Relaxed structures: Cm B4C(010) on F-43m YNiBi(110)

3 cells of B4C(010) on 4 of YNiBi(110), with [101] along [1-1-2]; the film is strained by +4.1% and −3.2% in the plane and −0.4% along its normal. The learned potential PET-MAD placed the film on the substrate, for up to three pairs of terminations. DFT then relaxed up to 6 Å on each side of the interface, with the rest of the substrate held and the rest of the film rigid, and the same atoms of each slab alone.

The interface (216 B, 40 Bi, 54 C, 40 Ni and 40 Y atoms), relaxed in r2SCAN+rVV10:
390
Lattice="4.5449 6.4275 0 -13.6348 6.4275 0 0 0 53.76" pbc="T T F"
Bi -11.362 6.468 7.399
Bi -6.817 6.468 7.399
Bi -2.273 6.468 7.399
Bi 2.272 6.468 7.399
Y -2.275 3.206 7.57
Y -11.365 9.633 7.57
Y -6.82 9.633 7.57
Y -2.275 9.633 7.57
Ni -0.004 1.529 7.724
Ni -9.093 7.956 7.724
Ni -4.548 7.956 7.724
Ni -0.004 7.956 7.724
Bi -4.548 3.231 9.807
Bi -0.003 3.231 9.807
Ni -6.818 4.821 9.776
Ni -2.273 4.821 9.776
Ni 2.272 4.821 9.776
Y -9.091 6.426 9.787
Y -4.546 6.426 9.787
Y -0.001 6.426 9.787
Y 4.544 6.426 9.787
Bi -9.092 9.659 9.807
Bi -4.548 9.659 9.807
Ni -6.818 11.249 9.776
Ni 0 1.607 12.084
Y -6.817 3.214 12.084
Y -2.273 3.214 12.084
Y 2.272 3.214 12.084
Bi -11.362 6.428 12.084
Bi -6.817 6.428 12.084
Bi -2.272 6.428 12.084
Bi 2.272 6.428 12.084
Ni -9.09 8.034 12.084
Ni -4.545 8.034 12.084
Ni 0 8.034 12.084
Y -6.817 9.641 12.084
Y 0 0 14.356
Bi -4.545 3.214 14.356
Bi 0 3.214 14.356
Ni -6.817 4.821 14.356
Ni -2.272 4.821 14.356
Ni 2.272 4.821 14.356
Y -9.09 6.428 14.356
Y -4.545 6.428 14.356
Y 0 6.428 14.356
Bi -9.09 9.641 14.356
Bi -4.545 9.641 14.356
Ni -6.817 11.248 14.356
Ni 0 1.607 16.629
Y -6.817 3.214 16.629
Y -2.273 3.214 16.629
Y 2.272 3.214 16.629
Bi -11.362 6.428 16.629
Bi -6.817 6.428 16.629
Bi -2.272 6.428 16.629
Bi 2.272 6.428 16.629
Ni -9.09 8.034 16.629
Ni -4.545 8.034 16.629
Ni 0 8.034 16.629
Y -6.817 9.641 16.629
Y 0 0 18.901
Bi -4.545 3.214 18.901
Bi 0 3.214 18.901
Ni -6.817 4.821 18.901
Ni -2.272 4.821 18.901
Ni 2.272 4.821 18.901
Y -9.09 6.428 18.901
Y -4.545 6.428 18.901
Y 0 6.428 18.901
Bi -9.09 9.641 18.901
Bi -4.545 9.641 18.901
Ni -6.817 11.248 18.901
Ni 0 1.607 21.174
Y -6.817 3.214 21.174
Y -2.273 3.214 21.174
Y 2.272 3.214 21.174
Bi -11.362 6.428 21.174
Bi -6.817 6.428 21.174
Bi -2.272 6.428 21.174
Bi 2.272 6.428 21.174
Ni -9.09 8.034 21.174
Ni -4.545 8.034 21.174
Ni 0 8.034 21.174
Y -6.817 9.641 21.174
Bi -4.478 3.215 23.421
Bi 0.01 3.223 23.443
Ni -6.832 4.813 23.439
Ni -2.251 4.814 23.433
Ni 2.297 4.848 23.444
Y -4.589 6.395 23.429
Bi -9.118 9.634 23.401
Bi -4.559 9.619 23.415
Ni -6.816 11.247 23.439
Y -13.606 6.45 23.485
Y -9.084 6.416 23.517
Y 0.026 6.435 23.463
Ni -4.588 7.929 25.65
Ni 0.093 8.092 25.639
Y -6.883 9.48 25.561
Y -2.217 9.583 25.561
Ni 0.063 1.673 25.739
Y 2.3 3.272 25.686
Bi -2.372 6.446 25.658
Y -2.167 3.316 25.827
Bi -11.333 6.342 25.824
Bi 2.359 6.519 25.77
Ni -9.131 7.93 25.837
Bi -6.822 6.354 25.94
Bi -4.481 9.556 27.655
Y -0.232 6.495 27.847
Bi -9.158 9.752 27.84
Bi -4.561 3.235 27.863
Ni -6.733 10.907 27.893
Bi 0.208 3.5 27.97
Ni -6.811 4.644 28.115
Ni 2.435 5.344 28.257
Y -13.265 6.941 28.42
Y -9.116 6.306 28.739
Y -4.571 6.336 28.72
B 2.022 7.479 29.466
B -2.45 9.689 29.48
Ni -2.472 4.437 29.632
B -11.549 5.51 29.576
B -1.12 8.273 29.633
B -7.597 10.302 29.733
B -2.922 8.159 29.812
B -5.917 10.656 29.783
B 1.417 5.999 29.864
B 3.072 6.265 29.959
B -6.663 4.966 30.09
B -2.031 2.511 30.241
B -11.155 6.923 30.327
B 0.127 7.188 30.304
B -4.001 9.316 30.526
B -8.528 11.489 30.598
C -4.013 7.845 30.905
C -4.835 10.548 30.93
B -0.836 4.793 31.022
B -8.172 5.251 31.035
C 0.408 5.751 30.993
C 4.248 6.263 30.989
C -0.314 8.472 31.033
C -8.552 10.013 30.966
B 0.779 2.606 31.111
B -3.558 2.951 31.064
C -0.761 3.146 31.082
B -3.812 4.713 31.064
C -5.314 5.379 31.052
B -5.347 7.021 31.134
B -12.679 7.347 31.093
C -9.838 7.55 31.063
B -9.901 9.187 31.095
B -8.332 6.91 31.173
B 2.263 3.257 31.913
B -6.697 4.654 31.852
B -2.272 5.349 31.881
B -6.805 7.532 31.937
B -2.131 2.481 31.995
B -11.232 6.834 32.036
B 1.37 6.004 32.331
B 3.239 6.124 32.321
B -3.1 8.12 32.324
B -1.27 8.283 32.308
B -7.649 10.284 32.327
B -5.802 10.413 32.298
B -3.119 3.869 32.469
B -1.336 3.99 32.491
B -7.64 6.011 32.498
B -5.879 6.149 32.511
B -12.189 8.186 32.522
B -10.441 8.341 32.544
B -6.824 3.231 32.826
B -2.121 6.764 32.839
B -2.283 1.076 32.882
B 2.388 4.644 32.861
B -11.344 5.374 32.87
B -6.66 8.926 32.87
B -0.81 0.588 33.774
C 0.524 1.489 33.818
B -5.356 2.741 33.769
B 0.095 2.84 33.789
C -4.004 3.616 33.799
C -0.403 4.176 33.799
B -9.886 4.875 33.771
B -4.42 4.967 33.802
B 0.923 5.129 33.782
C -8.543 5.769 33.808
C -4.932 6.298 33.803
B 0.783 6.885 33.768
B -8.972 7.123 33.806
B -3.608 7.258 33.77
C -0.754 7.462 33.761
C -9.468 8.461 33.812
B -3.757 9.021 33.75
B -8.149 9.418 33.778
C -5.289 9.603 33.76
B -8.299 11.168 33.76
C -9.847 11.741 33.764
B -2.269 1.105 34.679
B -6.814 3.248 34.679
B 2.406 4.63 34.676
B -11.359 5.39 34.679
B -2.139 6.773 34.676
B -6.684 8.915 34.676
B -3.11 3.862 35.134
B -1.314 4.002 35.124
B -7.654 6.005 35.134
B -5.859 6.144 35.124
B -12.2 8.147 35.134
B -10.404 8.287 35.124
B 1.436 6.006 35.203
B 3.23 6.148 35.213
B -3.109 8.149 35.203
B -1.315 8.29 35.213
B -7.654 10.291 35.203
B -5.86 10.433 35.213
B -2.141 2.487 35.665
B 2.278 3.244 35.658
B -6.686 4.63 35.665
B -2.267 5.386 35.658
B -11.231 6.772 35.665
B -6.812 7.529 35.658
B 0.79 2.602 36.561
B -3.619 2.984 36.562
C -0.75 3.18 36.562
B -3.755 4.745 36.561
B -0.802 4.888 36.561
B -8.164 5.127 36.562
C -5.295 5.323 36.562
C 0.553 5.775 36.56
C 4.142 6.305 36.56
B -8.299 6.887 36.561
B -5.347 7.031 36.561
B 0.117 7.125 36.557
B -12.709 7.269 36.562
C -9.84 7.465 36.562
C -3.992 7.918 36.56
C -0.403 8.447 36.56
B -9.892 9.173 36.561
B -4.428 9.267 36.557
C -8.537 10.06 36.56
C -4.948 10.59 36.56
B -8.973 11.409 36.557
B -2.139 2.488 37.461
B 2.276 3.248 37.463
B -6.684 4.63 37.461
B -2.269 5.39 37.463
B -11.229 6.773 37.461
B -6.814 7.533 37.463
B 1.435 6.005 37.918
B 3.231 6.144 37.908
B -3.11 8.147 37.918
B -1.314 8.287 37.908
B -7.654 10.29 37.918
B -5.859 10.429 37.908
B -3.109 3.864 37.987
B -1.315 4.005 37.998
B -7.654 6.006 37.987
B -5.86 6.148 37.998
B -12.199 8.149 37.987
B -10.405 8.29 37.998
B -2.267 1.101 38.443
B -6.812 3.244 38.443
B 2.404 4.63 38.45
B -11.357 5.386 38.443
B -2.141 6.772 38.45
B -6.686 8.915 38.45
B -0.802 0.603 39.345
C 0.553 1.49 39.344
B -5.347 2.746 39.345
B 0.117 2.84 39.342
C -3.992 3.633 39.344
C -0.403 4.162 39.345
B -9.892 4.888 39.345
B -4.428 4.982 39.342
B 0.926 5.127 39.346
C -8.537 5.775 39.344
C -4.948 6.305 39.345
B 0.79 6.887 39.345
B -8.973 7.125 39.342
B -3.619 7.269 39.346
C -0.75 7.465 39.346
C -9.492 8.447 39.345
B -3.755 9.03 39.345
B -8.164 9.412 39.346
C -5.295 9.608 39.346
B -8.299 11.172 39.345
C -9.84 11.75 39.346
B -2.269 1.105 40.248
B -6.814 3.248 40.248
B 2.406 4.63 40.245
B -11.359 5.39 40.248
B -2.139 6.773 40.245
B -6.684 8.915 40.245
B -3.11 3.862 40.703
B -1.314 4.002 40.693
B -7.654 6.005 40.703
B -5.859 6.144 40.693
B -12.2 8.147 40.703
B -10.404 8.287 40.693
B 1.436 6.006 40.772
B 3.23 6.148 40.782
B -3.109 8.149 40.772
B -1.315 8.29 40.782
B -7.654 10.291 40.772
B -5.86 10.433 40.782
B -2.141 2.487 41.234
B 2.278 3.244 41.227
B -6.686 4.63 41.234
B -2.267 5.386 41.227
B -11.231 6.772 41.234
B -6.812 7.529 41.227
B 0.776 2.597 42.143
B -3.623 2.988 42.133
C -0.746 3.187 42.142
B -3.769 4.739 42.143
B -0.79 4.873 42.12
B -8.168 5.13 42.133
C -5.291 5.33 42.142
C 0.538 5.784 42.097
C 4.152 6.327 42.103
B -8.314 6.882 42.143
B -5.335 7.016 42.12
B 0.077 7.13 42.087
B -12.713 7.273 42.133
C -9.835 7.472 42.142
C -4.007 7.927 42.097
C -0.393 8.469 42.103
B -9.88 9.158 42.12
B -4.467 9.272 42.087
C -8.552 10.069 42.097
C -4.938 10.612 42.103
B -9.012 11.415 42.087
B 2.275 3.234 43.008
B -2.27 5.376 43.008
B -6.814 7.519 43.008
B -2.138 2.486 43.06
B -6.683 4.628 43.06
B -11.227 6.771 43.06
B 1.477 6.009 43.392
B 3.229 6.144 43.412
B -3.068 8.152 43.392
B -1.316 8.286 43.412
B -7.613 10.294 43.392
B -5.861 10.429 43.412
B -3.146 3.869 43.584
B -1.293 4.003 43.558
B -7.691 6.012 43.584
B -5.838 6.145 43.558
B -12.236 8.154 43.584
B -10.383 8.288 43.558
B 2.411 4.654 43.894
B -2.134 6.796 43.894
B -6.679 8.938 43.894
B -2.256 1.081 44.021
B -6.801 3.224 44.021
B -11.346 5.366 44.021
B 0.821 6.877 44.769
B -3.724 9.02 44.769
B -8.269 11.162 44.769
B -0.786 0.546 44.851
B -5.331 2.688 44.851
C -0.351 4.233 44.902
B -9.876 4.831 44.851
B 1.006 5.173 44.851
C -4.896 6.375 44.902
B -3.539 7.316 44.851
C -0.709 7.491 44.898
C -9.441 8.518 44.902
B -8.084 9.458 44.851
C -5.254 9.634 44.898
C -9.798 11.776 44.898
C 0.496 1.476 44.998
C -4.049 3.619 44.998
C -8.594 5.761 44.998
B 0.374 2.976 45.356
B -4.171 5.119 45.356
B -8.716 7.261 45.356
B 2.559 4.705 45.633
B -1.986 6.848 45.633
B -6.53 8.99 45.633
B -1.489 4.755 45.718
B -6.034 6.898 45.718
B -10.579 9.04 45.718
B -3.03 4.045 46.061
B -7.574 6.187 46.061
B -12.119 8.33 46.061
B 1.838 3.416 46.38
B -2.706 5.558 46.38
B -7.251 7.701 46.38

The strained slab of Cm B4C(010) alone (216 B and 54 C atoms), relaxed in r2SCAN+rVV10:
270
Lattice="4.5449 6.4275 0 -13.6348 6.4275 0 0 0 30.24" pbc="T T F"
B 1.838 7.7 6.635
B -2.707 9.842 6.635
B -7.252 11.985 6.635
B 1.517 6.223 7.003
B -3.028 8.366 7.003
B -7.573 10.508 7.003
B 3.094 6.939 7.269
B -1.451 9.081 7.269
B -5.996 11.224 7.269
B -1.943 2.515 7.46
B -6.488 4.658 7.46
B -11.033 6.801 7.46
B 0.371 7.264 7.608
B -4.174 9.407 7.608
B -8.719 11.549 7.608
C 0.507 5.762 8.063
C 4.194 6.357 8.125
C -4.038 7.905 8.063
C -0.351 8.499 8.125
C -8.583 10.048 8.063
C -4.896 10.642 8.125
B -3.496 3.015 8.209
C -0.662 3.181 8.208
B -0.769 4.816 8.223
B -8.041 5.157 8.209
C -5.207 5.324 8.208
B -5.314 6.959 8.223
B -12.586 7.3 8.209
C -9.752 7.467 8.207
B -9.859 9.101 8.223
B 0.854 2.578 8.291
B -3.691 4.721 8.291
B -8.236 6.863 8.291
B -2.232 5.346 9.084
B -6.777 7.489 9.084
B -11.322 9.631 9.084
B -2.11 2.491 9.198
B -6.655 4.634 9.198
B -11.2 6.776 9.198
B 1.43 5.978 9.491
B 3.268 6.11 9.491
B -3.115 8.12 9.491
B -1.277 8.253 9.491
B -7.66 10.263 9.491
B -5.822 10.395 9.491
B -3.035 3.842 9.679
B -1.289 3.989 9.687
B -7.58 5.984 9.679
B -5.834 6.131 9.687
B -12.125 8.127 9.679
B -10.379 8.274 9.687
B 2.437 4.606 10.022
B -2.108 6.749 10.022
B -6.653 8.891 10.022
B 2.293 7.483 10.057
B -2.252 9.625 10.057
B -6.797 11.768 10.057
B -0.779 0.563 10.942
B -5.324 2.705 10.942
B -9.869 4.848 10.942
B 0.96 5.101 10.943
B 0.806 6.855 10.931
B -3.585 7.244 10.943
C -0.732 7.433 10.93
B -3.739 8.997 10.931
B -8.129 9.386 10.943
C -5.277 9.575 10.93
B -8.284 11.14 10.931
C -9.822 11.718 10.93
C 0.564 1.451 10.968
B 0.153 2.807 10.965
C -3.981 3.593 10.968
C -0.348 4.141 10.982
B -4.392 4.95 10.965
C -8.526 5.736 10.968
C -4.893 6.284 10.982
B -8.937 7.092 10.965
C -9.438 8.426 10.982
B -2.242 1.08 11.848
B -6.787 3.223 11.848
B 2.433 4.606 11.845
B -11.332 5.365 11.848
B -2.112 6.748 11.845
B -6.657 8.891 11.845
B -3.083 3.837 12.303
B -1.287 3.977 12.293
B -7.628 5.98 12.303
B -5.832 6.119 12.293
B -12.173 8.122 12.303
B -10.377 8.262 12.293
B 1.463 5.981 12.372
B 3.256 6.123 12.383
B -3.082 8.124 12.372
B -1.289 8.266 12.383
B -7.627 10.266 12.372
B -5.833 10.408 12.383
B -2.114 2.462 12.835
B -6.659 4.605 12.835
B -2.24 5.361 12.828
B -11.204 6.747 12.835
B -6.785 7.504 12.828
B -11.33 9.646 12.828
B 0.817 2.578 13.73
B -3.592 2.96 13.731
C -0.724 3.156 13.731
B -3.728 4.72 13.73
B -0.775 4.864 13.73
B -8.137 5.102 13.731
C -5.269 5.298 13.731
C 0.58 5.75 13.729
C 4.169 6.28 13.729
B -8.273 6.863 13.73
B -5.32 7.006 13.73
B 0.143 7.1 13.727
B -12.682 7.245 13.731
C -9.814 7.441 13.731
C -3.965 7.893 13.729
C -0.376 8.423 13.729
B -9.865 9.149 13.73
B -4.401 9.242 13.727
C -8.51 10.035 13.729
C -4.921 10.565 13.729
B -8.946 11.385 13.727
B -2.112 2.463 14.63
B -6.657 4.606 14.63
B -2.242 5.365 14.633
B -11.202 6.748 14.63
B -6.787 7.508 14.633
B -11.332 9.65 14.633
B 1.462 5.98 15.087
B 3.258 6.119 15.078
B -3.083 8.122 15.087
B -1.287 8.262 15.078
B -7.628 10.265 15.087
B -5.832 10.404 15.078
B -3.082 3.839 15.157
B -1.289 3.981 15.167
B -7.627 5.981 15.157
B -5.833 6.123 15.167
B -12.172 8.124 15.157
B -10.378 8.266 15.167
B -2.24 1.076 15.612
B -6.785 3.219 15.612
B 2.431 4.605 15.619
B -11.33 5.361 15.612
B -2.114 6.747 15.619
B -6.659 8.89 15.619
B -0.775 0.579 16.515
C 0.58 1.465 16.514
B -5.32 2.721 16.515
B 0.143 2.815 16.511
C -3.965 3.608 16.514
C -0.376 4.138 16.514
B -9.865 4.864 16.515
B -4.401 4.957 16.511
B 0.953 5.102 16.516
C -8.51 5.75 16.514
C -4.921 6.28 16.514
B 0.817 6.863 16.515
B -8.946 7.1 16.511
B -3.592 7.245 16.516
C -0.724 7.441 16.515
C -9.466 8.423 16.514
B -3.728 9.005 16.515
B -8.137 9.387 16.516
C -5.269 9.583 16.515
B -8.273 11.148 16.515
C -9.814 11.726 16.515
B -2.242 1.08 17.417
B -6.787 3.223 17.417
B 2.433 4.606 17.414
B -11.332 5.365 17.417
B -2.112 6.748 17.414
B -6.657 8.891 17.414
B -3.083 3.837 17.872
B -1.287 3.977 17.862
B -7.628 5.98 17.872
B 1.463 5.981 17.941
B -5.832 6.119 17.862
B -12.173 8.122 17.872
B -3.082 8.124 17.941
B -10.377 8.262 17.862
B -7.627 10.266 17.941
B 3.256 6.123 17.951
B -1.289 8.266 17.951
B -5.833 10.408 17.951
B -2.114 2.462 18.404
B -6.659 4.605 18.404
B -2.24 5.361 18.397
B -11.204 6.747 18.404
B -6.785 7.504 18.397
B -11.33 9.646 18.397
B 0.803 2.572 19.312
B -3.596 2.963 19.303
C -0.719 3.162 19.311
B -3.742 4.715 19.312
B -0.763 4.849 19.289
B -8.141 5.105 19.303
C -5.264 5.305 19.311
C 0.565 5.759 19.267
C 4.178 6.302 19.272
B -8.287 6.857 19.312
B -5.308 6.991 19.289
B 0.104 7.105 19.257
B -12.686 7.248 19.303
C -9.809 7.447 19.311
C -3.98 7.902 19.267
C -0.366 8.445 19.272
B -9.853 9.134 19.289
B -4.441 9.247 19.257
C -8.525 10.044 19.267
C -4.911 10.587 19.272
B -8.986 11.39 19.257
B -2.111 2.461 20.229
B -6.656 4.603 20.229
B -2.243 5.351 20.178
B -11.201 6.746 20.229
B -6.788 7.494 20.178
B -11.333 9.636 20.178
B 1.504 5.985 20.561
B 3.256 6.119 20.581
B -3.041 8.127 20.561
B -1.289 8.261 20.581
B -7.586 10.27 20.561
B -5.834 10.404 20.581
B -1.267 3.978 20.727
B -5.812 6.12 20.727
B -10.357 8.263 20.727
B -3.119 3.844 20.753
B -7.664 5.987 20.753
B -12.209 8.129 20.753
B 2.438 4.629 21.063
B -2.107 6.771 21.063
B -6.652 8.914 21.063
B -2.229 1.056 21.19
B -6.774 3.199 21.19
B -11.319 5.341 21.19
B 0.848 6.853 21.939
B -3.697 8.995 21.939
B -8.242 11.137 21.939
B -0.759 0.521 22.02
B -5.304 2.663 22.02
B -9.849 4.806 22.02
B 1.033 5.148 22.02
B -3.512 7.291 22.02
B -8.057 9.433 22.02
C -0.325 4.208 22.071
C -4.87 6.351 22.071
C -0.682 7.466 22.067
C -9.415 8.493 22.071
C -5.227 9.609 22.067
C -9.772 11.751 22.067
C 0.523 1.452 22.167
C -4.022 3.594 22.167
C -8.567 5.737 22.167
B 0.401 2.951 22.526
B -4.144 5.094 22.526
B -8.689 7.236 22.526
B 2.586 4.68 22.803
B -1.959 6.823 22.803
B -6.504 8.965 22.803
B -1.463 4.731 22.887
B -6.007 6.873 22.887
B -10.552 9.016 22.887
B -3.003 4.02 23.23
B -7.548 6.162 23.23
B -12.093 8.305 23.23
B 1.865 3.391 23.55
B -2.68 5.534 23.55
B -7.225 7.676 23.55
